Relaxed structures from a DFT study of the aqueous cleavage of the Si-O bond of Si(OH)-O at a bridgehead of the cage Si(OSiH2O)3SiH (a cluster model of SiO2) by HF; 3 further explicit waters

They can include metastable forms and fragments. Learned potentials proposed many of the starting structures.

The reactants' complex (1 F, 15 H, 10 O and 5 Si atoms, singlet), relaxed in B3LYP-D4 in a continuum of water:
31
pbc="F F F"
O -1.222 0.096 -1.657
Si -0.323 0.617 -0.427
O -1.038 1.804 0.426
Si -0.777 3.154 1.332
O 0.597 2.93 2.209
Si 1.908 1.964 2.349
O 2.717 1.96 0.931
Si 2.646 1.506 -0.648
O 1.082 1.165 -1.029
O 1.4 0.441 2.662
Si 0.336 -0.737 2.247
O 0.005 -0.605 0.628
F -2.152 -3.769 -0.689
O -3.341 -1.364 -1.211
O 0.128 -1.795 -3.269
O 0.133 -3.065 -0.893
H -2.062 -0.435 -1.476
H -1.914 3.319 2.252
H -0.591 4.315 0.442
H 2.774 2.44 3.422
H 3.467 0.295 -0.834
H 3.094 2.628 -1.489
H 0.958 -2.052 2.464
H -0.911 -0.554 3.012
H -1.157 -3.482 -0.775
H -3.003 -2.258 -0.98
H -3.846 -1.074 -0.435
H -0.33 -1.019 -2.879
H 0.983 -1.456 -3.575
H 0.224 -2.68 -1.808
H 0.211 -2.29 -0.301

The products' complex (1 F, 15 H, 10 O and 5 Si atoms, singlet), relaxed in B3LYP-D4 in a continuum of water:
31
pbc="F F F"
O -0.654 1.643 1.882
Si -1.492 0.282 1.668
O -2.469 0.438 0.402
Si -2.952 0.419 -1.163
O -2.22 -0.808 -1.954
Si -1.064 -1.945 -2.103
O -0.726 -2.557 -0.63
Si -0.056 -2.417 0.855
O -0.544 -1.015 1.554
O 0.274 -1.286 -2.751
Si 1.548 -0.275 -2.491
O 1.424 0.454 -1.028
F -2.441 0.049 2.945
O 1.661 1.578 3.036
O 0.189 2.728 -0.535
O 3.037 0.18 1.174
H 0.232 1.619 2.38
H -4.409 0.196 -1.189
H -2.568 1.696 -1.794
H -1.547 -3.014 -2.976
H -0.529 -3.547 1.675
H 1.414 -2.384 0.742
H 1.553 0.723 -3.581
H 2.778 -1.091 -2.467
H 0.922 1.315 -0.912
H 2.205 1.032 2.406
H 1.655 1.084 3.87
H -0.202 2.491 0.336
H -0.565 2.941 -1.106
H 2.468 0.235 0.369
H 3.076 -0.765 1.385

An intermediate (1 F, 15 H, 10 O and 5 Si atoms, singlet), relaxed in B3LYP-D4 in a continuum of water:
31
pbc="F F F"
O 0.66 2.206 -0.3
Si -0.598 1.093 -0.33
O -1.2 0.363 1.047
Si -1.394 -1.156 1.611
O -2.048 -2.122 0.446
Si -1.962 -2.529 -1.133
O -0.408 -2.43 -1.626
Si 0.848 -1.355 -1.652
O 0.648 -0.207 -0.503
O -2.873 -1.484 -2.005
Si -2.7 0.109 -2.416
O -1.297 0.632 -1.775
F -1.718 2.381 -0.141
O 2.434 -0.08 1.324
O 1.205 0.66 3.475
O 3.295 2.071 0.263
H 0.345 3.116 -0.188
H -2.351 -1.106 2.733
H -0.109 -1.749 2.031
H -2.467 -3.887 -1.326
H 2.074 -2.106 -1.313
H 0.94 -0.783 -3.01
H -3.863 0.847 -1.882
H -2.615 0.212 -3.885
H 1.693 -0.206 0.619
H 2.935 0.746 0.97
H 1.975 0.204 2.19
H 1.781 1.085 4.131
H 0.549 1.337 3.241
H 3.848 1.932 -0.522
H 2.371 2.203 -0.074
